Relaxed point defects in SbAsSr3 (Pnma)

Each is one defect in a periodic cell, named by the atoms that it adds and removes. Nearby atoms may have rearranged, and its site needn't be the most stable one. Unless it was free, the lattice is the bulk crystal's, which may come from another functional.

One interstitial Sr atom (As12Sb12Sr37, charge +2), relaxed in r2SCAN+rVV10:
61
Lattice="-8.4246 0 7.8939 0 -11.2531 7.8939 8.4246 11.2531 7.8939" pbc="T T T"
As -0.042 -5.624 3.995
As -0.037 -0.03 3.965
Sr 0.452 -2.832 5.04
Sr 2.63 0.493 5.441
Sr 2.389 4.696 5.5
Sr -1.716 -6.408 6.383
Sr -1.699 0.811 6.351
Sr -3.59 -2.823 6.747
Sb 0.617 -8.444 7.538
Sb 0.612 2.782 7.718
As -4.305 -0.118 7.801
As 4.203 5.662 7.766
Sb -0.64 -2.78 8.194
Sr 3.739 2.885 8.742
Sr -4.781 2.681 8.775
Sr 1.551 -5.032 9.17
Sr 1.531 -0.523 9.214
Sr 1.674 6.328 9.313
Sr -6.77 -0.859 9.48
Sr -2.633 -4.89 10.334
Sr -2.638 -0.658 10.345
Sr 5.781 6.313 10.344
Sr 5.793 10.505 10.358
Sr -0.547 -8.516 10.697
Sr -0.506 2.912 10.821
Sr 5.172 0.051 10.866
Sb 3.706 -2.822 11.373
Sb 3.525 8.429 11.573
As 0.012 -5.743 11.674
As 0.022 0.135 11.74
Sb -4.828 -2.815 11.819
As -0.253 5.924 11.76
Sb -3.638 -8.467 11.988
Sb -3.669 2.572 11.998
Sb 4.702 3.062 11.967
Sr 0.567 -2.806 12.274
Sr -5.889 -10.545 13.251
Sr -5.763 -6.274 13.297
Sr 2.489 5.042 13.305
Sr 0.762 8.472 13.253
Sr 2.392 0.925 13.476
Sr -1.514 -6.222 14.295
Sr -1.544 0.596 14.333
Sr -1.56 5.04 14.42
Sr 6.925 0.511 14.479
Sr 4.528 -2.78 14.653
Sr -3.619 -2.838 14.952
Sb -0.152 -2.788 15.38
As 4.234 0.065 15.733
Sb 0.589 2.874 15.667
As -4.099 -5.706 15.845
As 4.128 5.714 15.75
As -4.107 0.006 15.88
Sb -0.755 8.428 16.082
Sr 3.727 2.879 16.772
Sr 1.675 -0.669 17.227
Sr 1.586 6.354 17.345
Sr -1.466 -2.803 18.272
Sr -3.247 -5.685 18.731
Sr -0.467 2.793 18.846
As -0.257 -0.264 19.648

As in place of one Sr atom (As13Sb12Sr35, charge -3), loosely relaxed in r2SCAN+rVV10:
60
Lattice="-8.4246 0 7.8939 0 -11.2531 7.8939 8.4246 11.2531 7.8939" pbc="T T T"
As 2.234 1.314 3.832
As -0.093 -0.006 3.87
Sr 0.715 -2.708 4.885
Sr 2.372 3.971 5.567
Sr -1.488 -6.24 6.39
Sr -1.551 0.855 6.436
Sr -3.531 -2.758 6.904
Sb 0.6 -8.533 7.511
As -4.124 -5.592 7.861
Sb -0.41 -3.082 7.919
As -4.12 0.002 7.931
As 4.15 0.066 7.934
As 4.126 5.51 7.867
Sb 0.373 2.984 8.088
Sr 3.61 2.761 9.041
Sr -4.845 2.786 9.083
Sr 1.441 -0.662 9.289
Sr -6.882 -0.498 9.264
Sr 1.488 6.199 9.307
Sr 1.78 -4.827 9.577
Sr -2.376 -4.899 10.268
Sr 5.817 6.383 10.29
Sr 5.788 10.569 10.333
Sr -0.381 -8.461 10.709
Sr -3.347 -0.267 10.979
Sr -0.32 2.774 11.185
Sb 3.582 -2.629 11.634
Sb -4.697 -3.249 11.721
Sb 3.624 8.443 11.697
Sb -3.554 -8.463 11.939
As 0.1 -5.726 11.93
As -0.203 -0.183 11.884
As 0.077 5.707 11.945
Sb -3.317 3.082 12.012
Sb 4.842 2.769 12.101
Sr 0.543 8.485 12.885
Sr 0.525 -2.92 12.956
Sr 2.556 0.549 13.24
Sr -5.763 -10.511 13.331
Sr -5.79 -6.259 13.279
Sr 2.686 4.978 13.316
Sr 6.745 0.668 14.219
Sr -1.711 -6.292 14.308
Sr -1.628 4.936 14.343
Sr -1.705 0.781 14.378
Sr 4.639 -2.916 14.738
Sr -3.837 -2.779 14.884
Sb 0.665 2.807 15.548
As 4.163 -0.073 15.742
As -4.25 -5.66 15.851
Sb -0.688 -2.84 16.031
Sb -0.68 8.447 15.957
Sr 3.777 2.809 16.687
Sr 1.622 -0.782 17.274
Sr 1.717 6.416 17.258
Sr -2.578 -0.715 18.205
Sr -2.602 -5.067 18.361
Sr -0.473 2.841 18.722
As -0.002 5.688 19.631
As 0.044 0.018 19.705

Sr in place of one As atom (As11Sb12Sr37, charge +1, atomic moments summing to 0.4 μB), relaxed in r2SCAN+rVV10:
60
Lattice="-8.4246 0 7.8939 0 -11.2531 7.8939 8.4246 11.2531 7.8939" pbc="T T T"
Sr -0.015 -2.321 3.691
As 0.092 -5.424 4.101
Sr 2.633 0.615 5.304
Sr 2.502 4.834 5.558
Sr 1.615 -3.594 6.271
Sr -1.434 0.458 6.298
Sr -1.593 -6.245 6.55
Sr -3.559 -2.741 6.736
Sb 0.616 2.668 7.635
Sb 0.609 -8.485 7.72
As -4.073 0.119 7.756
As -4.237 -5.491 7.887
As 4.187 5.645 7.952
Sb -0.691 -2.941 8.417
Sr 3.7 2.807 8.909
Sr -4.687 2.892 8.872
Sr -6.727 -0.331 9.092
Sr 1.599 -0.66 9.27
Sr 1.63 6.455 9.447
Sr 1.665 -4.922 9.713
Sr -2.576 -0.643 10.275
Sr 5.559 10.784 10.301
Sr -2.705 -4.846 10.441
Sr 5.701 6.315 10.489
Sr -0.5 2.874 10.756
Sr -0.334 -8.463 10.904
Sb -5.031 -2.495 11.512
Sb 3.412 8.544 11.586
Sb 3.631 -2.782 11.688
As -0.009 0.068 11.823
As -0.082 5.699 11.818
Sb -3.479 -8.601 11.892
As -0.124 -5.605 11.997
Sb -3.579 2.962 11.966
Sb 4.815 3.045 12.052
Sr 0.335 8.518 12.849
Sr 0.547 -2.741 12.865
Sr -5.712 -10.787 13.141
Sr 2.58 0.85 13.218
Sr -5.91 -6.907 13.283
Sr 2.513 5.059 13.344
Sr -1.629 0.946 14.229
Sr -1.723 4.966 14.244
Sr -1.712 -6.505 14.331
Sr 6.737 0.804 14.262
Sr -3.375 -2.669 14.492
Sr 4.643 -2.77 14.851
As -4.441 -5.41 15.533
Sb 0.585 3.009 15.637
As -4.152 0.011 15.708
As 4.091 0.083 15.678
Sb -0.579 -2.811 16.007
Sb -0.672 8.666 16.132
Sr 3.708 2.917 16.698
Sr 1.521 -0.589 17.203
Sr 1.599 6.412 17.226
Sr -2.65 -4.875 18.141
Sr -2.565 -0.751 18.161
Sr -0.553 2.94 18.743
As -0.047 0.114 19.715

Sr in place of one As atom (As11Sb12Sr37, charge -1), relaxed in r2SCAN+rVV10:
60
Lattice="-8.4246 0 7.8939 0 -11.2531 7.8939 8.4246 11.2531 7.8939" pbc="T T T"
Sr -0.024 2.297 4.369
Sr 0.321 -2.73 5.017
Sr 2.756 4.88 5.226
Sr 2.862 0.467 5.409
Sr -1.756 -6.242 6.096
Sr -1.74 0.374 6.746
Sr -3.874 -2.878 7.042
Sb 0.687 2.583 7.628
As 4.24 5.585 7.805
As -4.079 -5.826 8.085
As -4.404 -0.049 8.053
Sb -0.75 -2.758 8.188
Sr 3.834 2.751 8.817
Sr -5.065 2.771 9.1
Sr 1.596 -4.928 9.275
Sr -1.203 -7.881 9.434
Sr 1.648 -0.75 9.372
Sr 1.738 6.276 9.432
Sr -7.036 -0.48 9.542
Sr 5.925 6.447 10.2
Sr -2.597 -4.644 10.486
Sr -2.678 -0.624 10.501
Sr 5.839 10.688 10.454
Sr -0.356 2.715 10.819
Sb 3.583 -3.025 11.595
As -0.013 -5.885 11.708
As -8.376 -5.512 11.732
Sb -4.998 -2.707 11.727
Sb 3.63 8.31 11.755
As 0.056 -0.108 11.867
As 0.075 5.534 11.852
Sb 4.791 2.72 11.996
Sb -3.362 -8.676 12.129
Sb -3.374 2.658 12.103
Sr 0.492 -2.97 12.796
Sr 0.526 8.335 12.943
Sr -5.7 -6.307 13.172
Sr -5.81 -10.605 13.337
Sr 2.54 0.727 13.43
Sr 2.632 4.844 13.421
Sr -1.611 4.738 14.237
Sr -1.59 -6.354 14.36
Sr -1.521 0.596 14.356
Sr 6.823 0.589 14.44
Sr 4.697 -2.843 14.716
Sb -7.726 -8.301 14.821
Sr -3.64 -2.942 14.788
Sb 0.555 2.765 15.725
As -4.219 -5.756 15.795
As -4.114 -0.122 15.836
Sb -0.565 -3.04 15.948
As 4.127 -0.087 15.853
Sb -0.651 8.596 16.013
Sr 3.518 2.668 17.02
Sr 1.619 6.449 17.224
Sr 1.585 -0.919 17.339
Sr -2.506 -5.025 18.203
Sr -2.622 -0.777 18.363
Sr -0.412 2.767 19.003
As -0.015 -0.159 19.777

Sr in place of one As atom (As11Sb12Sr37, charge -3), loosely relaxed in r2SCAN+rVV10:
60
Lattice="-8.4246 0 7.8939 0 -11.2531 7.8939 8.4246 11.2531 7.8939" pbc="T T T"
Sr 0.045 -0.156 3.869
As 0.059 -5.61 4.053
Sr 2.552 4.817 5.372
Sr 2.885 0.844 5.481
Sr 0.591 -3.113 5.638
Sr -1.704 -6.462 6.4
Sr -3.5 -2.76 6.72
Sr -1.495 0.513 6.828
Sb 0.824 2.744 7.668
As -4.174 0.022 7.873
As 4.215 5.625 7.905
As -4.192 -5.545 8.05
Sb -0.717 -2.696 8.586
Sr -6.858 -0.509 8.855
Sr -4.897 2.769 9.05
Sr 3.848 2.832 9.002
Sr 1.706 -0.595 9.299
Sr 1.719 -4.787 9.404
Sr 1.63 6.373 9.396
Sr -0.533 -8.201 10.216
Sr 5.492 10.43 10.301
Sr 5.872 6.445 10.435
Sr -2.699 -4.537 10.523
Sr -2.703 -0.564 10.504
Sr -0.384 2.856 10.749
Sb 3.567 -2.93 11.571
Sb -5.343 -2.271 11.567
Sb 3.357 8.344 11.649
As -0.042 -5.65 11.729
As 0.08 0.101 11.777
As -0.004 5.629 11.847
Sb -3.376 2.919 12.03
Sb -3.125 -8.961 12.069
Sb 4.862 2.944 12.131
Sr 0.382 -2.781 12.684
Sr 0.37 8.401 12.941
Sr -5.713 -10.699 13.163
Sr -5.716 -6.729 13.16
Sr 2.532 0.921 13.34
Sr 2.58 5.036 13.43
Sr -1.6 -6.644 14.131
Sr -1.492 0.695 14.295
Sr -1.643 4.87 14.29
Sr 6.72 0.595 14.389
Sr -3.651 -2.807 14.555
Sr 4.565 -2.833 14.705
Sb -7.697 -8.57 15.113
As -4.23 -5.692 15.621
As 4.022 -0.019 15.746
Sb 0.616 2.852 15.657
As -4.036 0.026 15.818
Sb -0.621 -2.856 15.916
Sb -0.828 8.549 16.046
Sr 3.661 2.821 16.977
Sr 1.481 -0.705 17.275
Sr 1.595 6.65 17.427
Sr -2.582 -5.024 18.144
Sr -2.531 -0.926 18.216
Sr -0.409 2.783 18.879
As -0.087 -0.094 19.798

Sr in place of one As atom (As11Sb12Sr37, charge +2, atomic moments summing to 0.2 μB), loosely relaxed in r2SCAN+rVV10:
60
Lattice="-8.4246 0 7.8939 0 -11.2531 7.8939 8.4246 11.2531 7.8939" pbc="T T T"
Sr -0.105 -2.386 3.706
Sr 2.624 0.692 5.299
Sr 2.51 4.883 5.527
Sr 1.71 -3.782 6.194
Sr -1.527 0.521 6.269
Sr -1.605 -6.308 6.512
Sr -3.525 -2.73 6.687
Sb 0.594 2.689 7.612
Sb 0.587 -8.502 7.79
As -4.112 0.082 7.78
As -4.196 -5.461 7.898
As 4.18 5.642 7.933
Sb -0.584 -2.825 8.243
Sr -4.681 2.88 8.844
Sr 3.673 2.818 8.909
Sr -6.747 -0.325 9.16
Sr 1.663 -0.682 9.41
Sr 1.628 6.433 9.444
Sr 1.671 -4.89 9.696
Sr -2.577 -0.589 10.289
Sr 5.599 10.768 10.31
Sr -2.662 -4.726 10.405
Sr 5.68 6.267 10.467
Sr -0.497 2.871 10.761
Sr -0.338 -8.422 10.946
Sb -5.082 -2.403 11.575
Sb 3.417 8.521 11.573
Sb 3.636 -2.805 11.692
As -0.085 5.686 11.816
Sb -3.463 -8.672 11.918
As -0.018 0.066 11.865
Sb -3.596 2.96 11.941
As -8.297 -5.492 11.978
As -0.137 -5.536 11.973
Sb 4.815 3.063 12.048
Sr 0.311 8.509 12.822
Sr 0.586 -2.717 12.954
Sr -5.71 -10.871 13.135
Sr -5.934 -7.07 13.286
Sr 2.561 0.922 13.274
Sr 2.52 5.089 13.349
Sr -1.65 0.97 14.245
Sr -1.729 4.966 14.235
Sr -1.709 -6.452 14.315
Sr 6.737 0.809 14.258
Sr -3.358 -2.664 14.511
Sr 4.64 -2.764 14.861
As -4.448 -5.445 15.498
Sb 0.608 3.027 15.609
As -4.191 0.008 15.703
As 4.105 0.092 15.696
Sb -0.593 -2.819 16.057
Sb -0.667 8.656 16.151
Sr 3.731 2.933 16.72
Sr 1.527 -0.593 17.203
Sr 1.612 6.391 17.207
Sr -2.655 -4.897 18.144
Sr -2.577 -0.754 18.171
Sr -0.576 2.919 18.685
As -0.047 0.124 19.71

Sr in place of one Sb atom (As12Sb11Sr37, charge +1, atomic moments summing to 0.4 μB), loosely relaxed in r2SCAN+rVV10:
60
Lattice="-8.4246 0 7.8939 0 -11.2531 7.8939 8.4246 11.2531 7.8939" pbc="T T T"
As -0.036 -5.565 3.99
As 0.172 0.138 4.167
Sr 3.08 5.522 4.873
Sr 0.504 -2.794 5.019
Sr -1.629 -6.33 6.467
Sr -1.77 0.705 6.479
Sr -3.777 -2.891 6.819
Sr 1.553 2.763 6.807
Sb 0.651 -8.459 7.753
As 3.92 0.273 7.762
As 3.991 5.475 7.796
As -4.348 -0.122 7.906
Sb -0.697 -2.997 8.093
Sr -4.544 2.792 8.852
Sr 1.459 -5.098 9.302
Sr -6.985 -0.598 9.279
Sr 1.518 -0.766 9.399
Sr 3.93 2.869 9.356
Sr 1.502 6.411 9.385
Sr -2.439 -0.885 10.147
Sr 5.815 6.359 10.326
Sr -2.583 -5.07 10.387
Sr 5.819 10.597 10.433
Sr -0.53 2.811 10.536
Sr -0.488 -8.452 10.851
Sb 3.558 8.451 11.598
Sb -4.744 -2.964 11.726
Sb 3.615 -2.649 11.655
As -0.061 0.014 11.862
As -0.036 5.608 11.895
Sb -3.611 -8.442 12.027
As 0.144 -5.762 12.038
Sb -3.613 2.857 12.043
Sb 4.984 2.77 12.317
Sr -5.286 0.155 12.697
Sr 0.407 -2.795 12.893
Sr 0.483 8.404 12.962
Sr -5.871 -10.534 13.321
Sr -5.827 -6.284 13.309
Sr 2.562 0.669 13.335
Sr 2.54 4.816 13.338
Sr -1.656 0.735 14.309
Sr -1.678 4.787 14.287
Sr -1.748 -6.269 14.39
Sr 6.77 0.687 14.374
Sr 4.651 -2.805 14.897
Sr -3.875 -2.734 14.958
Sb 0.547 2.777 15.736
As -4.326 -5.565 15.846
As 4.149 5.615 15.807
As 4.171 -0.009 15.854
Sb -0.764 -2.613 15.983
Sb -0.726 8.452 16.095
Sr 3.682 2.806 16.792
Sr 1.553 -0.641 17.314
Sr 1.585 6.359 17.301
Sr -2.452 -4.786 18.118
Sr -2.614 -0.558 18.23
Sr -0.39 2.821 18.916
As -0.043 -0.058 19.817

Sr in place of one Sb atom (As12Sb11Sr37, charge +3), relaxed in r2SCAN+rVV10:
60
Lattice="-8.4246 0 7.8939 0 -11.2531 7.8939 8.4246 11.2531 7.8939" pbc="T T T"
As -0.025 -5.562 3.997
As 0.261 0.262 4.219
Sr 0.474 -2.777 5.003
Sr 1.565 2.747 6.051
Sr -1.671 -6.338 6.415
Sr -1.843 0.719 6.435
Sr -3.809 -2.893 6.896
Sb 0.641 -8.439 7.696
As 3.926 0.165 7.73
As 4.013 5.609 7.797
As -4.312 -0.085 8.012
Sb -0.679 -3.026 8.109
Sr -4.665 2.772 9.041
Sr 3.833 2.879 9.043
Sr 1.449 -5.187 9.305
Sr -7.023 -0.539 9.262
Sr 1.596 -0.891 9.396
Sr 1.625 6.598 9.448
Sr -2.449 -1.059 10.191
Sr -2.578 -5.155 10.407
Sr 5.786 6.332 10.371
Sr 5.817 10.564 10.412
Sr -0.645 -8.487 10.682
Sr -0.682 2.81 10.764
Sb 3.632 -2.562 11.66
Sb 3.576 8.512 11.671
Sb -4.717 -3.11 11.794
As -0.052 -0.013 11.781
As -0.02 5.616 11.841
Sb -3.593 -8.434 12.115
As 0.262 -5.956 12.103
Sb 4.871 2.811 12.071
Sb -3.665 2.834 12.232
Sr -5.168 -0.01 12.665
Sr 3.217 -5.608 12.759
Sr 0.421 -2.861 12.839
Sr 0.482 8.445 12.963
Sr 2.566 0.673 13.322
Sr -5.871 -10.545 13.358
Sr -5.837 -6.296 13.374
Sr 2.541 4.82 13.368
Sr -1.634 0.669 14.304
Sr 6.72 0.788 14.294
Sr -1.624 4.871 14.35
Sr -1.786 -6.28 14.368
Sr 4.698 -2.717 14.885
Sr -3.859 -2.813 15.008
Sb 0.536 2.743 15.685
As 4.164 5.576 15.835
Sb -0.719 -2.647 15.937
As 4.195 0.064 15.865
As -4.266 -5.645 15.967
Sb -0.697 8.443 16.111
Sr 3.61 2.82 16.891
Sr 1.544 -0.594 17.289
Sr 1.615 6.387 17.345
Sr -2.425 -4.61 18.154
Sr -2.637 -0.447 18.211
Sr -0.429 2.85 18.858
As -0.042 -0.023 19.799

Sr in place of one Sb atom (As12Sb11Sr37, charge -1), relaxed in r2SCAN+rVV10:
60
Lattice="-8.4246 0 7.8939 0 -11.2531 7.8939 8.4246 11.2531 7.8939" pbc="T T T"
As -0.015 -5.581 3.964
As 0.205 0.167 4.137
Sr 0.506 -2.78 4.972
Sr 2.912 5.491 5.051
Sr -1.776 0.625 6.426
Sr -1.58 -6.333 6.471
Sr -3.739 -2.864 6.712
Sr 1.609 2.648 6.978
Sb 0.7 -8.486 7.728
As 3.886 0.275 7.76
As -4.34 -0.124 7.877
As 4.086 5.421 7.898
Sb -0.673 -2.926 8.063
Sr -4.504 2.803 8.805
Sr 1.517 -5.005 9.317
Sr -6.954 -0.598 9.28
Sr 1.495 6.354 9.329
Sr 1.536 -0.738 9.501
Sr 3.935 2.844 9.503
Sr -2.453 -0.91 10.13
Sr -2.589 -5.002 10.321
Sr 5.844 6.384 10.339
Sr 5.82 10.625 10.443
Sr -0.475 2.783 10.624
Sr -0.462 -8.419 10.822
Sb 3.52 8.46 11.529
Sb -4.788 -2.934 11.66
Sb 3.551 -2.699 11.685
As 0.039 -5.686 11.923
As -0.153 -0.045 11.929
As -0.07 5.637 11.88
Sb -3.606 -8.477 11.96
Sb -3.638 2.96 12.01
Sb 5.022 2.759 12.459
Sr -5.254 0.219 12.672
Sr 0.463 8.407 12.933
Sr 0.379 -2.818 13.009
Sr -5.878 -10.532 13.289
Sr -5.812 -6.314 13.26
Sr 2.53 0.683 13.328
Sr 2.526 4.807 13.284
Sr -1.684 4.785 14.294
Sr -1.703 -6.316 14.356
Sr 6.796 0.66 14.378
Sr -1.683 0.768 14.385
Sr 4.637 -2.846 14.911
Sr -3.874 -2.714 14.887
Sb 0.638 2.798 15.657
As 4.163 5.669 15.741
As -4.307 -5.551 15.763
As 4.183 -0.044 15.837
Sb -0.835 -2.596 16.065
Sb -0.715 8.48 16.092
Sr 3.762 2.816 16.669
Sr 1.568 -0.676 17.303
Sr 1.606 6.363 17.264
Sr -2.53 -4.821 18.15
Sr -2.645 -0.597 18.25
Sr -0.433 2.817 18.811
As -0.05 -0.048 19.787

Sr in place of one Sb atom (As12Sb11Sr37, charge -3), relaxed in r2SCAN+rVV10:
60
Lattice="-8.4246 0 7.8939 0 -11.2531 7.8939 8.4246 11.2531 7.8939" pbc="T T T"
As 0.001 -0.093 3.932
Sr 0.521 -2.853 4.957
Sr 2.73 5.38 5.076
Sr -1.605 0.751 6.406
Sr -1.528 -6.326 6.515
Sr -3.685 -2.824 6.656
Sr 1.769 2.802 7.348
Sb 0.718 -8.502 7.815
As -4.278 -0.098 7.792
As 3.87 0.257 7.83
Sb -0.663 -2.857 8.022
As 4.058 5.316 7.951
Sr -4.464 2.799 8.804
Sr -6.894 -0.743 9.247
Sr 1.546 -4.921 9.302
Sr 1.497 6.418 9.356
Sr 1.52 -0.758 9.572
Sr 4.061 2.783 9.68
Sr -2.473 -0.804 10.152
Sr -2.649 -4.906 10.31
Sr 5.851 6.379 10.323
Sr 5.773 10.606 10.392
Sr -0.471 2.767 10.759
Sr -0.279 -8.413 11.084
Sb 3.502 8.427 11.491
Sb -4.845 -2.791 11.603
Sb 3.525 -2.793 11.662
As -0.085 -5.469 11.788
As 8.415 5.615 11.846
Sb -3.579 -8.476 11.895
As -0.09 5.651 11.886
As -0.183 -0.076 12.016
Sb -3.633 2.951 12.038
Sb 5.066 2.763 12.641
Sr -5.539 0.371 12.768
Sr 0.463 8.413 12.9
Sr 0.414 -2.801 13.135
Sr 2.535 4.845 13.242
Sr -5.852 -10.516 13.268
Sr -5.809 -6.379 13.256
Sr 2.499 0.724 13.326
Sr -1.595 -6.35 14.303
Sr -1.69 4.841 14.336
Sr 6.846 0.614 14.414
Sr -1.764 0.873 14.405
Sr -3.864 -2.703 14.827
Sr 4.547 -2.914 14.886
Sb 0.708 2.843 15.612
As -4.282 -5.557 15.695
As 4.167 5.725 15.7
As 4.163 -0.086 15.78
Sb -0.759 8.385 16.003
Sb -0.891 -2.626 16.143
Sr 3.876 2.822 16.546
Sr 1.584 6.29 17.218
Sr 1.554 -0.671 17.258
Sr -2.573 -4.919 18.154
Sr -2.648 -0.688 18.271
Sr -0.473 2.793 18.746
As -0.036 -0.035 19.774

Sr in place of one Sb atom (As12Sb11Sr37, charge +2, atomic moments summing to 0.2 μB), loosely relaxed in r2SCAN+rVV10:
60
Lattice="-8.4246 0 7.8939 0 -11.2531 7.8939 8.4246 11.2531 7.8939" pbc="T T T"
As -0.025 -5.558 3.988
As 0.249 0.237 4.233
Sr 3.184 5.602 4.89
Sr 0.493 -2.775 5.018
Sr 1.494 2.735 6.303
Sr -1.651 -6.338 6.424
Sr -1.874 0.754 6.404
Sr -3.788 -2.89 6.864
Sb 0.643 -8.444 7.741
As 3.934 0.193 7.733
As 4.051 5.6 7.796
As -4.339 -0.107 7.977
Sb -0.673 -3.022 8.118
Sr -4.594 2.776 8.978
Sr 3.786 2.894 9.134
Sr 1.457 -5.166 9.331
Sr -7.025 -0.515 9.271
Sr 1.582 -0.83 9.399
Sr 1.607 6.485 9.431
Sr -2.455 -1.02 10.171
Sr 5.802 6.347 10.35
Sr -2.57 -5.139 10.39
Sr 5.823 10.571 10.401
Sr -0.569 2.816 10.686
Sr -0.613 -8.475 10.761
Sb 3.611 -2.588 11.642
Sb 3.57 8.495 11.648
Sb -4.713 -3.082 11.782
As -0.075 -0.027 11.8
As -0.047 5.641 11.872
Sb -3.648 -8.434 12.059
As 0.238 -5.917 12.122
Sb 4.918 2.802 12.135
Sb -3.635 2.846 12.167
Sr -5.187 0.044 12.676
Sr 0.406 -2.854 12.867
Sr 0.482 8.443 12.971
Sr 2.556 0.672 13.309
Sr 2.533 4.816 13.345
Sr -5.894 -10.533 13.352
Sr -5.853 -6.293 13.368
Sr -1.642 0.687 14.299
Sr 6.734 0.784 14.304
Sr -1.636 4.822 14.333
Sr -1.819 -6.355 14.351
Sr 4.728 -2.735 14.853
Sr -3.854 -2.794 14.997
Sb 0.562 2.731 15.664
As 4.196 0.037 15.844
As 4.165 5.591 15.814
As -4.292 -5.621 15.935
Sb -0.724 -2.651 15.974
Sb -0.684 8.466 16.124
Sr 3.63 2.813 16.832
Sr 1.565 -0.624 17.301
Sr 1.633 6.411 17.344
Sr -2.445 -4.657 18.155
Sr -2.635 -0.467 18.205
Sr -0.41 2.848 18.831
As -0.048 -0.024 19.794

Sr in place of one Sb atom (As12Sb11Sr37, charge +4, atomic moments summing to 0.2 μB), relaxed in r2SCAN+rVV10:
60
Lattice="-8.4246 0 7.8939 0 -11.2531 7.8939 8.4246 11.2531 7.8939" pbc="T T T"
As -0.016 -5.56 3.999
As 0.295 0.263 4.202
Sr 0.497 -2.782 5.003
Sr 1.655 2.723 5.95
Sr -1.671 -6.345 6.407
Sr -1.874 0.668 6.367
Sr -3.806 -2.904 6.901
Sb 0.634 -8.454 7.687
As 3.853 0.192 7.708
As 3.97 5.621 7.805
As -4.296 -0.083 8.038
Sb -0.665 -3.045 8.097
Sr 3.934 2.894 9.028
Sr -4.712 2.76 9.078
Sr -7.06 -0.503 9.207
Sr 1.443 -5.227 9.295
Sr 1.61 -0.951 9.427
Sr 1.654 6.696 9.49
Sr -2.438 -1.125 10.182
Sr -2.554 -5.18 10.365
Sr 5.785 6.343 10.396
Sr 5.822 10.559 10.38
Sr -0.655 -8.499 10.67
Sr -0.744 2.815 10.911
Sb 3.64 -2.533 11.67
Sb 3.586 8.559 11.69
As -0.069 -0.013 11.76
As -0.015 5.624 11.825
Sb -4.649 -3.185 11.859
Sb -3.58 -8.435 12.125
As 0.295 -5.987 12.104
Sb 4.876 2.817 12.073
Sb -3.688 2.836 12.272
Sr -5.136 -0.064 12.618
Sr 3.236 -5.575 12.751
Sr 0.411 -2.87 12.827
Sr 0.48 8.458 12.971
Sr -5.863 -10.555 13.347
Sr 2.563 0.672 13.313
Sr -5.842 -6.311 13.391
Sr 2.536 4.805 13.372
Sr -1.843 -6.19 14.279
Sr -1.657 0.639 14.313
Sr 6.701 0.798 14.276
Sr -1.615 4.93 14.388
Sr 4.689 -2.704 14.893
Sr -3.904 -2.809 15.077
Sb 0.504 2.73 15.669
As 4.16 5.565 15.828
Sb -0.736 -2.632 15.92
As 4.185 0.074 15.861
As -4.246 -5.674 16.009
Sb -0.7 8.415 16.11
Sr 3.59 2.82 16.9
Sr 1.523 -0.556 17.27
Sr 1.634 6.4 17.361
Sr -2.416 -4.568 18.163
Sr -2.64 -0.419 18.218
Sr -0.419 2.858 18.862
As -0.041 -0.02 19.797
